Relaxed point defects in SrCaLaBiO6 (Pc)

Each is one defect in a periodic cell, named by the atoms that it adds and removes. Nearby atoms may have rearranged, and its site needn't be the most stable one. Unless it was free, the lattice is the bulk crystal's, which may come from another functional.

O in place of one Sr atom (Bi8Ca8La8O49Sr7, charge -1, atomic moments summing to 0.9 μB), loosely relaxed in r2SCAN:
80
Lattice="-11.696 0 0.0186 -5.8469 6.0679 -8.3902 -5.8469 -6.0679 -8.3902" pbc="T T T"
O -13.706 -0.41 -15.086
O -19.382 -0.349 -15.125
Ca -11.62 -1.341 -14.752
Bi -14.531 1.493 -14.697
Ca -17.444 -1.48 -14.609
Bi -20.389 1.474 -14.609
O -16.294 0.434 -14.157
O -10.332 0.338 -13.981
O -13.771 1.275 -12.702
Sr -14.538 -1.209 -12.612
Sr -8.781 -1.248 -12.572
O -19.637 1.204 -12.619
La -17.367 1.958 -12.63
O -12.136 -1.791 -12.494
La -11.472 1.86 -12.538
O -18.058 -1.933 -12.339
O -16.39 0.373 -11.074
O -15.815 3.335 -10.96
O -9.915 -2.728 -10.881
O -10.572 0.276 -10.91
O -9.969 3.303 -10.853
O -15.709 -2.596 -10.8
Bi -11.602 -1.519 -10.471
Bi -17.33 -1.334 -10.456
Ca -14.507 1.521 -10.494
Bi -11.617 4.567 -10.451
Ca -8.623 1.441 -10.45
O -18.097 -4.253 -10.135
O -12.753 -3.224 -9.989
O -13.338 -0.404 -10.008
O -7.484 -0.513 -9.918
O -18.555 2.793 -9.926
O -12.755 2.87 -9.901
O -6.884 -3.077 -9.677
O -16.649 -1.097 -8.473
O -16.73 4.66 -8.501
O -10.914 4.811 -8.451
La -14.399 -1.899 -8.414
O -10.999 -1.282 -8.445
Sr -11.686 1.213 -8.361
La -14.444 4.204 -8.365
La -8.603 4.163 -8.419
Sr -11.793 -4.857 -8.335
O -9.382 -4.23 -8.266
Sr -17.46 1.341 -8.262
O -15.038 1.83 -8.263
O -9.261 1.804 -8.253
O -14.879 -4.232 -8.233
La -8.709 -1.833 -8.201
O -13.557 -0.3 -6.771
O -7.632 -0.252 -6.756
O -7.184 -3.201 -6.73
O -12.806 2.648 -6.594
O -7.013 2.744 -6.648
O -12.812 -3.423 -6.547
Ca -5.729 -1.531 -6.312
Ca -11.662 -1.488 -6.241
Bi -14.539 1.497 -6.236
Bi -8.668 1.514 -6.246
O -10.406 0.375 -5.879
O -9.856 -2.838 -5.783
O -4.608 0.433 -5.796
O -15.69 3.221 -5.778
O -3.996 -2.905 -5.677
O -9.859 3.175 -5.68
O -7.989 1.268 -4.252
La -11.512 1.783 -4.281
Sr -8.742 -1.263 -4.204
O -13.853 1.261 -4.231
La -5.684 1.9 -4.206
O -12.253 -1.809 -4.073
O -6.32 -1.836 -4.067
Sr -2.948 -1.235 -4.122
O -10.51 0.13 -2.82
O -4.774 0.279 -2.616
Bi -11.626 -1.501 -2.071
Ca -8.796 1.444 -2.034
Ca -2.878 1.385 -1.985
O -1.85 -0.646 -1.769
O -7.507 -0.408 -1.563

O in place of one Sr atom (Bi8Ca8La8O49Sr7, charge +1, atomic moments summing to 0.9 μB), loosely relaxed in r2SCAN:
80
Lattice="-11.696 0 0.0186 -5.8469 6.0679 -8.3902 -5.8469 -6.0679 -8.3902" pbc="T T T"
O -19.402 -0.301 -15.179
O -13.772 -0.437 -15.107
Ca -11.635 -1.347 -14.774
Bi -14.645 1.411 -14.732
Ca -17.472 -1.477 -14.609
Bi -20.414 1.477 -14.606
O -16.42 0.505 -14.174
O -10.363 0.352 -13.994
O -13.75 1.329 -12.83
Sr -14.538 -1.271 -12.599
Sr -8.817 -1.266 -12.581
O -19.663 1.207 -12.627
O -12.128 -1.811 -12.518
La -17.432 1.938 -12.527
La -11.426 1.858 -12.482
O -18.131 -1.972 -12.321
O -16.412 0.316 -11.077
O -15.818 3.342 -10.98
O -15.806 -2.698 -10.881
O -10.568 0.256 -10.897
O -9.936 3.331 -10.852
O -9.915 -2.714 -10.835
Bi -11.631 -1.529 -10.496
Bi -17.364 -1.408 -10.451
Ca -8.632 1.429 -10.455
Ca -14.514 1.518 -10.55
O -13.385 -0.421 -10.105
O -12.795 -3.219 -9.979
O -7.503 -0.547 -9.982
O -18.556 2.792 -10.011
O -12.741 2.852 -9.98
O -6.849 -3.306 -9.466
O -11.082 -1.271 -8.461
O -16.65 -1.116 -8.497
La -8.631 4.136 -8.475
O -16.718 4.606 -8.503
O -10.936 4.804 -8.468
Sr -11.795 -4.873 -8.374
O -6.311 -3.998 -8.358
La -14.36 -1.841 -8.398
Sr -11.706 1.241 -8.373
La -14.426 4.179 -8.387
O -9.365 -4.215 -8.289
La -8.802 -1.736 -8.311
Sr -17.421 1.382 -8.316
O -14.996 1.8 -8.295
O -9.259 1.752 -8.277
O -14.999 -4.19 -8.238
O -6.857 -3.419 -7.19
O -13.515 -0.286 -6.763
O -7.634 -0.296 -6.786
O -7.021 2.738 -6.694
O -12.882 -3.38 -6.641
O -12.82 2.688 -6.633
Ca -5.689 -1.457 -6.32
Bi -8.661 1.505 -6.272
Ca -11.629 -1.502 -6.241
Bi -14.516 1.514 -6.247
O -9.582 -2.737 -5.939
O -10.387 0.359 -5.86
O -4.569 0.423 -5.807
O -15.71 3.204 -5.792
O -4.017 -2.909 -5.67
O -9.875 3.165 -5.711
O -7.981 1.284 -4.275
La -11.493 1.798 -4.27
Sr -8.736 -1.206 -4.161
O -13.832 1.276 -4.24
La -5.668 1.891 -4.233
O -6.323 -1.852 -4.126
O -12.21 -1.813 -4.085
Sr -2.914 -1.217 -4.142
O -10.57 0.217 -2.745
O -4.756 0.28 -2.622
Bi -11.616 -1.473 -2.063
Bi -5.771 -1.502 -2.095
Ca -8.777 1.457 -2.053
Ca -2.834 1.425 -2.029
O -1.776 -0.552 -1.723
O -7.517 -0.414 -1.61

O in place of one Ca atom (Bi8Ca7La8O49Sr8, charge +2, atomic moments summing to 1.7 μB), loosely relaxed in r2SCAN:
80
Lattice="-11.696 0 0.0186 -5.8469 6.0679 -8.3902 -5.8469 -6.0679 -8.3902" pbc="T T T"
O -13.495 -0.26 -15.298
O -19.347 -0.228 -15.098
Ca -11.653 -1.473 -14.694
Ca -17.462 -1.531 -14.607
Bi -20.424 1.562 -14.592
O -16.293 0.377 -14.252
O -10.436 0.402 -14.167
O -13.846 1.264 -12.769
Sr -8.809 -1.163 -12.578
O -19.665 1.287 -12.626
La -17.326 1.771 -12.621
O -18.149 -1.953 -12.455
O -12.182 -1.807 -12.498
La -11.627 1.793 -12.542
Sr -14.616 -1.065 -12.353
O -16.582 0.19 -11.072
O -9.944 -2.704 -10.979
O -10.614 0.303 -10.953
O -15.825 -2.748 -10.827
O -15.583 3.118 -10.815
O -9.889 3.451 -10.79
Bi -11.604 -1.537 -10.473
Ca -8.703 1.495 -10.458
Bi -17.538 -1.538 -10.449
Bi -17.547 4.597 -10.363
O -15.059 1.994 -10.166
O -12.727 -3.259 -9.967
O -13.328 -0.466 -10.013
O -6.915 -3.244 -9.903
O -7.553 -0.412 -9.927
O -18.569 2.859 -9.854
O -12.688 2.956 -9.876
O -15.331 2.008 -8.857
La -14.47 -1.849 -8.483
O -16.774 -1.267 -8.462
O -10.907 -1.305 -8.463
Sr -11.737 1.11 -8.485
O -16.711 4.83 -8.468
O -10.993 4.827 -8.473
La -8.668 4.209 -8.351
Sr -11.719 -4.77 -8.253
Sr -5.833 -4.784 -8.302
O -9.311 -4.258 -8.309
La -8.605 -1.89 -8.349
Sr -5.984 1.117 -8.336
La -14.373 4.402 -8.297
O -15.1 -4.261 -8.227
O -9.312 1.848 -8.243
O -12.997 2.738 -6.985
O -13.539 -0.201 -6.91
O -7.062 -3.306 -6.736
O -7.706 -0.287 -6.737
O -7.019 2.671 -6.653
O -12.928 -3.287 -6.622
Bi -8.698 -4.577 -6.32
Ca -11.618 -1.472 -6.266
Ca -5.756 -1.499 -6.252
Bi -8.732 1.515 -6.247
Bi -14.453 1.507 -6.141
O -4.567 0.498 -5.938
O -15.604 3.239 -5.907
O -9.877 -2.887 -5.777
O -10.458 0.412 -5.742
O -4.053 -2.866 -5.633
O -9.838 3.216 -5.646
Sr -8.779 -1.249 -4.262
O -13.686 1.173 -4.27
O -8.016 1.217 -4.257
La -5.765 1.928 -4.26
Sr -14.525 -1.318 -4.123
La -11.365 1.865 -4.066
O -12.033 -1.901 -3.979
O -6.41 -1.886 -4.015
O -4.688 0.318 -2.796
O -10.478 0.118 -2.574
Bi -5.688 -1.364 -2.128
Ca -2.848 1.522 -2.112
Ca -8.647 1.475 -2.046
O -7.44 -0.368 -1.562
O -1.713 -0.404 -1.61

O in place of one Ca atom (Bi8Ca7La8O49Sr8, charge -2), loosely relaxed in r2SCAN:
80
Lattice="-11.696 0 0.0186 -5.8469 6.0679 -8.3902 -5.8469 -6.0679 -8.3902" pbc="T T T"
O -19.443 -0.358 -15.279
O -13.488 -0.273 -15.313
Ca -17.498 -1.48 -14.657
Bi -20.375 1.453 -14.662
Bi -14.548 1.469 -14.706
O -16.264 0.374 -14.113
O -10.435 0.379 -14.14
O -13.772 1.235 -12.797
O -19.565 1.211 -12.692
Sr -8.815 -1.199 -12.595
O -18.15 -1.91 -12.454
O -12.209 -1.835 -12.501
La -11.606 1.842 -12.525
Sr -14.629 -1.057 -12.354
La -17.198 1.859 -12.444
O -16.556 0.155 -10.986
O -10.59 0.271 -11.002
O -15.844 -2.752 -10.919
O -9.927 -2.69 -10.907
O -15.645 3.893 -10.934
O -9.809 3.45 -10.787
Ca -8.705 -4.56 -10.462
Bi -17.529 -1.571 -10.45
Bi -11.618 -1.54 -10.487
Ca -8.672 1.474 -10.497
O -15.728 2.488 -10.492
O -12.744 -3.286 -10.025
O -13.34 -0.493 -10.014
O -7.553 -0.432 -9.965
O -18.58 2.875 -9.99
O -12.621 2.89 -9.988
O -6.972 -3.208 -9.83
La -14.46 3.955 -8.677
Sr -17.256 1.291 -8.607
O -16.733 -1.268 -8.48
O -10.947 -1.296 -8.472
Sr -11.879 1.142 -8.467
O -16.769 4.74 -8.5
Sr -11.759 -4.862 -8.397
La -14.426 -1.846 -8.399
La -8.625 -1.847 -8.371
La -8.644 4.135 -8.365
O -10.879 4.877 -8.439
Sr -5.83 -4.835 -8.337
O -15.151 -4.212 -8.267
O -9.37 -4.214 -8.27
O -9.364 1.758 -8.292
O -14.926 1.704 -8.128
O -12.91 -3.357 -6.775
O -7.077 -3.307 -6.752
O -6.962 2.612 -6.812
O -13.536 -0.381 -6.712
O -7.705 -0.356 -6.728
O -12.717 2.566 -6.555
Ca -5.704 -1.5 -6.331
Bi -8.676 1.497 -6.319
Ca -5.762 4.547 -6.306
Ca -11.611 -1.53 -6.25
Bi -14.484 1.465 -6.151
O -9.744 3.261 -5.776
O -9.838 -2.894 -5.709
O -4.005 -2.946 -5.7
O -4.519 0.341 -5.677
O -10.367 0.352 -5.749
O -4 3.143 -5.661
Sr -8.555 -1.235 -4.401
O -7.987 1.246 -4.306
La -11.462 1.9 -4.274
Sr -2.954 -1.261 -4.219
O -13.757 1.176 -4.192
La -5.696 1.857 -4.206
O -12.224 -1.822 -4.051
O -6.203 -1.81 -4.098
O -4.762 0.342 -2.584
O -10.791 0.449 -2.476
Bi -5.696 -1.472 -2.065
Bi -11.754 -1.369 -2.066
Ca -8.726 1.453 -2.082
O -7.465 -0.399 -1.639
O -1.784 -0.39 -1.527

O in place of one Ca atom (Bi8Ca7La8O49Sr8, charge -4), loosely relaxed in r2SCAN:
80
Lattice="-11.696 0 0.0186 -5.8469 6.0679 -8.3902 -5.8469 -6.0679 -8.3902" pbc="T T T"
O -13.445 -0.262 -15.344
O -19.388 -0.303 -15.23
Ca -11.579 -1.486 -14.659
Bi -14.503 1.468 -14.739
Ca -17.461 -1.486 -14.649
Bi -20.38 1.484 -14.628
O -16.252 0.411 -14.157
O -10.397 0.399 -14.012
O -13.761 1.183 -12.824
O -19.563 1.227 -12.673
O -12.235 -1.824 -12.47
Sr -8.786 -1.179 -12.55
La -11.623 1.885 -12.491
O -18.117 -1.896 -12.446
La -17.158 1.908 -12.445
Sr -14.637 -1.06 -12.337
O -15.461 3.342 -11.434
O -16.59 0.177 -10.974
O -10.639 0.288 -10.967
O -9.93 -2.684 -10.898
O -15.777 -2.652 -10.8
O -9.886 3.428 -10.845
Bi -11.622 -1.532 -10.471
Ca -8.712 1.469 -10.467
Bi -17.539 -1.552 -10.43
O -15.87 2.698 -10.181
O -12.712 -3.292 -10.013
O -13.357 -0.503 -9.99
O -7.61 -0.469 -9.98
O -12.618 2.852 -10.006
O -6.959 -3.223 -9.873
O -7.113 2.826 -9.797
Sr -17.35 1.297 -8.591
O -10.929 -1.287 -8.476
Sr -11.908 1.146 -8.456
La -14.458 3.994 -8.521
La -8.581 4.165 -8.476
O -10.909 4.86 -8.453
Sr -17.519 -4.904 -8.399
Sr -11.736 -4.874 -8.385
La -14.474 -1.845 -8.396
O -16.788 -1.238 -8.444
O -9.339 -4.255 -8.31
La -8.632 -1.885 -8.334
O -9.451 1.789 -8.252
O -16.533 4.9 -8.27
O -15.182 -4.196 -8.23
O -15.036 1.707 -8.085
O -12.939 -3.336 -6.86
O -7.01 -3.341 -6.781
O -13.527 -0.34 -6.756
O -7.705 -0.311 -6.749
O -6.952 2.631 -6.74
O -12.806 2.651 -6.635
Ca -11.631 -1.529 -6.269
Ca -5.722 -1.486 -6.293
Bi -8.693 1.538 -6.316
Bi -14.506 1.468 -6.142
O -9.753 -2.822 -5.907
O -10.388 0.376 -5.765
O -3.997 -2.9 -5.675
O -9.761 3.268 -5.684
O -4.518 0.332 -5.618
O -3.994 3.15 -5.581
Sr -8.654 -1.129 -4.371
O -7.99 1.294 -4.298
O -12.289 -2.009 -4.198
O -13.735 1.173 -4.211
La -11.438 1.892 -4.211
La -5.707 1.871 -4.192
O -6.298 -1.777 -4.096
Sr -14.576 -1.276 -4.137
O -4.812 0.351 -2.553
O -10.653 0.57 -2.585
Bi -11.62 -1.469 -2.073
Bi -5.755 -1.476 -2.063
Ca -8.707 1.485 -2.052
Ca -2.857 1.484 -2.089
O -7.524 -0.411 -1.617
O -1.792 -0.391 -1.585

O in place of one Ca atom (Bi8Ca7La8O49Sr8, charge +1, atomic moments summing to 0.9 μB), loosely relaxed in r2SCAN:
80
Lattice="-11.696 0 0.0186 -5.8469 6.0679 -8.3902 -5.8469 -6.0679 -8.3902" pbc="T T T"
O -13.489 -0.251 -15.313
O -19.364 -0.246 -15.121
Ca -11.64 -1.48 -14.696
Ca -17.454 -1.517 -14.615
Bi -20.425 1.551 -14.592
O -16.282 0.383 -14.219
O -10.45 0.412 -14.142
O -13.84 1.267 -12.767
Sr -8.82 -1.167 -12.595
O -19.654 1.267 -12.624
La -17.324 1.781 -12.613
O -18.162 -1.953 -12.456
O -12.193 -1.833 -12.499
La -11.651 1.857 -12.482
Sr -14.624 -1.056 -12.352
O -16.578 0.195 -11.069
O -9.946 -2.709 -10.985
O -10.613 0.299 -10.957
O -15.829 -2.747 -10.843
O -15.629 3.11 -10.845
O -9.865 3.429 -10.771
Bi -17.541 -1.539 -10.456
Bi -11.609 -1.533 -10.479
Ca -8.697 1.486 -10.456
Bi -17.537 4.587 -10.36
O -15.005 2.02 -10.18
O -12.734 -3.259 -9.978
O -13.352 -0.467 -10.031
O -6.913 -3.253 -9.904
O -7.556 -0.42 -9.921
O -12.71 2.959 -9.928
O -18.564 2.852 -9.85
O -15.334 2.01 -8.855
La -14.462 -1.85 -8.483
O -16.762 -1.26 -8.475
O -10.923 -1.299 -8.47
Sr -11.778 1.179 -8.544
O -16.677 4.822 -8.478
La -8.684 4.209 -8.365
La -14.301 4.32 -8.365
O -10.93 4.901 -8.448
Sr -11.724 -4.789 -8.288
Sr -5.833 -4.799 -8.301
O -9.327 -4.234 -8.305
La -8.619 -1.887 -8.342
Sr -5.975 1.119 -8.341
O -15.117 -4.232 -8.226
O -9.32 1.836 -8.241
O -13.54 -0.198 -6.925
O -12.957 2.726 -6.917
O -7.071 -3.295 -6.754
O -7.701 -0.288 -6.742
O -12.916 -3.304 -6.624
O -7.009 2.661 -6.648
Bi -8.701 -4.57 -6.324
Ca -11.626 -1.464 -6.264
Ca -5.741 -1.499 -6.269
Bi -8.731 1.515 -6.247
Bi -14.456 1.505 -6.139
O -4.565 0.49 -5.938
O -15.606 3.228 -5.9
O -9.867 -2.869 -5.766
O -10.448 0.402 -5.722
O -4.036 -2.863 -5.635
O -9.838 3.217 -5.636
O -13.703 1.161 -4.26
O -8.025 1.216 -4.252
Sr -8.736 -1.263 -4.242
La -5.769 1.89 -4.223
O -6.345 -1.806 -4.069
Sr -2.868 -1.31 -4.112
La -11.382 1.866 -4.079
O -12.051 -1.898 -3.976
O -4.713 0.288 -2.735
O -10.495 0.13 -2.581
Bi -5.723 -1.443 -2.085
Ca -2.862 1.51 -2.098
Ca -8.67 1.473 -2.041
O -1.706 -0.403 -1.608
O -7.443 -0.334 -1.547

O in place of one Ca atom (Bi8Ca7La8O49Sr8, charge -1, atomic moments summing to 0.9 μB), loosely relaxed in r2SCAN:
80
Lattice="-11.696 0 0.0186 -5.8469 6.0679 -8.3902 -5.8469 -6.0679 -8.3902" pbc="T T T"
O -13.488 -0.265 -15.328
O -19.403 -0.319 -15.188
Bi -20.418 1.486 -14.65
Ca -17.446 -1.497 -14.631
O -16.271 0.389 -14.178
O -10.466 0.397 -14.174
O -13.771 1.237 -12.804
O -19.67 1.223 -12.663
Sr -8.819 -1.204 -12.581
La -17.371 1.801 -12.61
O -18.153 -1.925 -12.465
O -12.21 -1.84 -12.499
La -11.61 1.857 -12.51
Sr -14.628 -1.049 -12.351
O -16.608 0.175 -11.098
O -10.612 0.282 -10.984
O -15.843 -2.75 -10.896
O -9.936 -2.698 -10.911
O -15.575 3.578 -10.887
O -9.83 3.451 -10.802
Bi -17.536 -1.563 -10.466
Bi -11.624 -1.538 -10.483
Ca -8.695 1.478 -10.462
O -15.609 2.272 -10.456
O -12.752 -3.26 -9.968
O -13.355 -0.479 -10.017
O -7.565 -0.441 -9.976
O -18.541 2.84 -9.987
O -6.939 -3.239 -9.87
O -12.659 2.93 -9.94
O -10.938 -1.292 -8.473
O -16.738 -1.235 -8.5
Sr -11.884 1.153 -8.492
Sr -17.317 1.263 -8.528
O -16.685 4.734 -8.512
Sr -11.74 -4.842 -8.359
La -8.62 -1.865 -8.383
La -14.439 -1.835 -8.426
La -14.311 4.08 -8.435
La -8.664 4.169 -8.377
O -10.9 4.886 -8.441
Sr -5.83 -4.841 -8.335
O -15.13 -4.212 -8.263
O -9.355 -4.219 -8.288
O -9.377 1.805 -8.275
O -14.973 1.796 -8.18
O -7.069 -3.301 -6.779
O -13.532 -0.343 -6.76
O -6.974 2.632 -6.809
O -7.724 -0.341 -6.737
O -12.873 -3.392 -6.646
O -12.778 2.639 -6.628
Bi -8.691 -4.579 -6.328
Ca -11.603 -1.499 -6.263
Ca -5.734 -1.489 -6.323
Bi -8.682 1.512 -6.308
Ca -5.775 4.551 -6.311
Bi -14.496 1.481 -6.189
O -10.392 0.383 -5.752
O -9.851 -2.893 -5.71
O -4.018 -2.902 -5.707
O -4.531 0.364 -5.734
O -3.988 3.167 -5.688
O -9.753 3.256 -5.726
Sr -8.634 -1.205 -4.343
O -7.972 1.249 -4.304
Sr -14.623 -1.256 -4.191
O -13.756 1.178 -4.234
La -11.465 1.878 -4.231
La -5.686 1.872 -4.22
O -6.266 -1.805 -4.094
O -12.15 -1.854 -4.037
O -10.632 0.281 -2.576
O -4.753 0.327 -2.616
Bi -5.717 -1.463 -2.073
Ca -8.694 1.468 -2.083
Ca -2.852 1.5 -2.086
Bi -11.707 -1.431 -2.044
O -7.483 -0.39 -1.593
O -1.721 -0.396 -1.555

O in place of one Ca atom (Bi8Ca7La8O49Sr8, charge -3, atomic moments summing to 0.9 μB), loosely relaxed in r2SCAN:
80
Lattice="-11.696 0 0.0186 -5.8469 6.0679 -8.3902 -5.8469 -6.0679 -8.3902" pbc="T T T"
O -13.447 -0.268 -15.429
O -19.37 -0.3 -15.129
Ca -11.639 -1.489 -14.652
Ca -17.415 -1.51 -14.64
Bi -20.414 1.487 -14.62
O -16.196 0.371 -14.165
O -10.445 0.402 -14.099
O -13.596 1.095 -12.923
O -19.74 1.265 -12.613
La -17.347 1.828 -12.641
O -12.265 -1.866 -12.458
Sr -8.793 -1.19 -12.55
La -11.563 1.905 -12.492
O -18.094 -1.846 -12.446
Sr -14.656 -1.007 -12.29
O -15.415 2.825 -11.632
O -16.653 0.272 -10.967
O -10.66 0.285 -10.962
O -9.967 -2.701 -10.924
O -15.801 -2.65 -10.774
O -9.891 3.444 -10.836
Bi -11.647 -1.536 -10.464
Bi -17.549 -1.51 -10.423
Ca -8.737 1.458 -10.409
O -15.798 3.108 -10.274
O -13.382 -0.492 -9.986
O -7.655 -0.494 -9.994
O -12.753 -3.252 -9.907
O -6.919 -3.242 -9.921
O -12.66 2.911 -9.947
O -7.064 2.853 -9.861
Sr -17.233 1.382 -8.633
O -10.934 -1.279 -8.476
Sr -11.932 1.158 -8.468
La -8.622 4.166 -8.459
Sr -17.51 -4.883 -8.375
Sr -11.726 -4.861 -8.355
La -14.491 -1.829 -8.394
O -16.787 -1.174 -8.448
La -14.387 4.079 -8.403
O -10.911 4.872 -8.446
O -9.332 -4.271 -8.323
La -8.637 -1.9 -8.325
O -16.625 4.814 -8.335
O -15.135 -4.209 -8.232
O -9.446 1.816 -8.225
O -14.918 1.746 -8.136
O -7.011 -3.32 -6.841
O -12.857 -3.419 -6.654
O -13.528 -0.364 -6.738
O -7.779 -0.359 -6.699
O -6.946 2.592 -6.742
O -12.764 2.64 -6.579
Bi -8.627 -4.605 -6.365
Ca -11.597 -1.501 -6.28
Ca -5.766 -1.454 -6.289
Bi -8.693 1.514 -6.284
Bi -14.485 1.468 -6.156
O -9.757 -2.853 -5.926
O -4.001 -2.862 -5.727
O -4.501 0.341 -5.652
O -10.415 0.395 -5.729
O -3.98 3.167 -5.656
O -9.745 3.252 -5.638
Sr -8.752 -1.199 -4.272
O -7.973 1.252 -4.277
Sr -14.558 -1.281 -4.153
O -13.736 1.178 -4.214
La -11.444 1.903 -4.185
La -5.705 1.861 -4.224
O -12.168 -1.937 -4.134
O -6.335 -1.773 -4.085
O -10.576 0.413 -2.614
O -4.821 0.359 -2.559
Bi -5.767 -1.457 -2.064
Ca -8.682 1.498 -2.063
Ca -2.866 1.499 -2.098
Bi -11.657 -1.464 -2.04
O -7.529 -0.394 -1.558
O -1.781 -0.393 -1.622

O in place of one La atom (Bi8Ca8La7O49Sr8, charge -1), loosely relaxed in r2SCAN:
80
Lattice="-11.696 0 0.0186 -5.8469 6.0679 -8.3902 -5.8469 -6.0679 -8.3902" pbc="T T T"
O -19.206 -0.235 -15.213
O -13.479 -0.171 -15.208
Ca -17.383 -1.464 -14.651
Ca -11.64 -1.419 -14.633
Bi -20.376 1.505 -14.637
O -10.209 0.207 -14.342
O -16.038 0.367 -13.957
O -19.655 1.279 -12.651
O -13.641 1.841 -12.661
Sr -8.819 -1.198 -12.551
O -12.296 2.378 -12.619
O -12.26 -1.848 -12.48
O -18.036 -1.747 -12.478
Sr -14.625 -1.23 -12.5
La -17.372 1.836 -12.546
O -10.062 -2.871 -10.983
O -16.331 0.267 -10.98
O -15.829 -2.761 -10.928
O -15.831 3.323 -10.916
O -10.323 -0.019 -10.766
O -9.763 3.56 -10.648
Bi -17.445 -1.493 -10.477
Bi -11.65 -1.544 -10.476
Ca -8.78 1.519 -10.543
Bi -17.482 4.543 -10.452
Ca -14.448 1.558 -10.395
Bi -11.594 4.473 -10.334
O -18.658 -3.204 -10.067
O -12.845 -3.207 -9.963
O -13.352 -0.386 -10.003
O -7.412 -0.318 -9.992
O -6.922 2.844 -9.919
O -12.77 2.93 -9.596
La -8.668 -1.78 -8.545
O -16.751 -1.311 -8.482
O -16.787 4.82 -8.477
Sr -17.5 -4.816 -8.435
Sr -11.809 -4.826 -8.422
La -14.447 -1.922 -8.351
O -11.013 -1.409 -8.427
Sr -5.846 1.188 -8.358
La -8.558 4.173 -8.406
O -10.82 4.939 -8.42
O -15.046 -4.326 -8.314
O -9.437 -4.224 -8.33
Sr -11.691 1.117 -8.295
O -9.304 1.812 -8.255
O -15.124 1.886 -8.244
La -14.488 4.309 -8.234
O -7.191 -3.212 -7.087
O -13.5 -0.265 -6.833
O -7.687 -0.311 -6.842
O -7.011 2.693 -6.685
O -12.786 -3.452 -6.642
O -12.805 2.648 -6.535
Bi -8.692 -4.476 -6.404
Ca -5.777 -1.648 -6.299
Ca -11.646 -1.531 -6.252
Bi -14.549 1.482 -6.263
Bi -8.686 1.471 -6.268
O -15.457 -2.673 -6.054
O -4.62 0.37 -5.863
O -10.435 0.382 -5.765
O -15.672 3.212 -5.753
O -9.892 -2.897 -5.695
O -9.798 3.183 -5.679
O -7.936 1.147 -4.302
O -13.889 1.174 -4.264
La -5.66 1.884 -4.27
Sr -2.957 -1.274 -4.208
Sr -8.9 -1.231 -4.173
La -11.589 1.894 -4.212
O -6.498 -2.192 -4.059
O -12.238 -1.849 -4.052
O -4.867 0.146 -2.78
O -10.617 0.253 -2.642
Ca -2.913 1.419 -2.092
Ca -8.698 1.45 -2.127
O -7.505 -0.459 -1.605
O -1.63 -0.377 -1.554

O in place of one La atom (Bi8Ca8La7O49Sr8, charge -3), loosely relaxed in r2SCAN:
80
Lattice="-11.696 0 0.0186 -5.8469 6.0679 -8.3902 -5.8469 -6.0679 -8.3902" pbc="T T T"
O -19.311 -0.296 -15.222
O -13.493 -0.272 -15.166
Ca -17.464 -1.501 -14.641
Ca -11.609 -1.503 -14.605
Bi -20.394 1.479 -14.646
O -10.299 0.261 -14.31
O -16.357 0.437 -14.305
O -19.617 1.254 -12.674
O -14.228 1.261 -12.674
Sr -14.582 -1.233 -12.554
La -17.266 1.813 -12.617
O -12.233 -1.971 -12.466
O -18.092 -1.854 -12.463
Sr -8.842 -1.196 -12.533
O -16.432 0.243 -10.972
O -15.81 -2.751 -10.94
O -9.954 -2.82 -10.901
O -15.799 3.325 -10.906
O -10.444 0.058 -10.82
O -9.672 3.57 -10.589
Bi -11.626 -1.588 -10.483
Bi -17.466 -1.534 -10.47
Ca -14.427 1.498 -10.496
Ca -8.768 1.489 -10.55
Bi -17.475 4.513 -10.451
Bi -11.529 4.491 -10.317
O -18.577 -3.265 -9.964
O -13.362 -0.465 -10.008
O -7.497 -0.427 -10.029
O -12.78 -3.282 -9.943
O -18.597 2.809 -9.904
O -12.752 2.901 -9.719
La -8.662 -1.892 -8.464
O -16.74 -1.293 -8.49
O -16.757 4.769 -8.47
La -14.443 -1.958 -8.355
O -10.995 -1.42 -8.435
Sr -11.715 1.089 -8.375
Sr -17.527 1.171 -8.382
La -8.553 4.171 -8.384
O -10.855 4.85 -8.373
Sr -11.679 -4.872 -8.339
Sr -5.848 -4.889 -8.313
O -15.113 -4.34 -8.313
O -9.295 -4.298 -8.303
O -15.115 1.85 -8.268
O -9.363 1.822 -8.296
La -14.453 4.233 -8.326
O -7.69 -0.241 -6.984
O -7.162 -3.265 -6.92
O -13.486 -0.278 -6.877
O -7.034 2.694 -6.774
O -12.823 -3.451 -6.698
O -12.815 2.633 -6.631
Bi -8.695 -4.553 -6.288
Ca -5.771 -1.613 -6.314
Ca -11.665 -1.539 -6.264
Bi -14.522 1.471 -6.268
Bi -8.713 1.491 -6.33
O -15.437 -2.683 -6.077
O -9.861 -2.826 -5.799
O -4.528 0.344 -5.832
O -10.447 0.369 -5.808
O -9.836 3.208 -5.759
O -15.66 3.16 -5.7
O -6.619 -0.682 -4.396
O -13.788 1.136 -4.281
O -8.119 1.336 -4.319
Sr -3.004 -1.299 -4.208
Sr -8.916 -1.219 -4.195
La -5.714 1.68 -4.184
La -11.505 1.862 -4.212
O -12.244 -1.878 -4.054
O -5.914 -1.945 -4.028
O -10.579 0.204 -2.667
O -4.746 0.25 -2.542
Ca -8.692 1.433 -2.086
Ca -2.82 1.433 -2.096
O -7.463 -0.459 -1.576
O -1.574 -0.38 -1.519
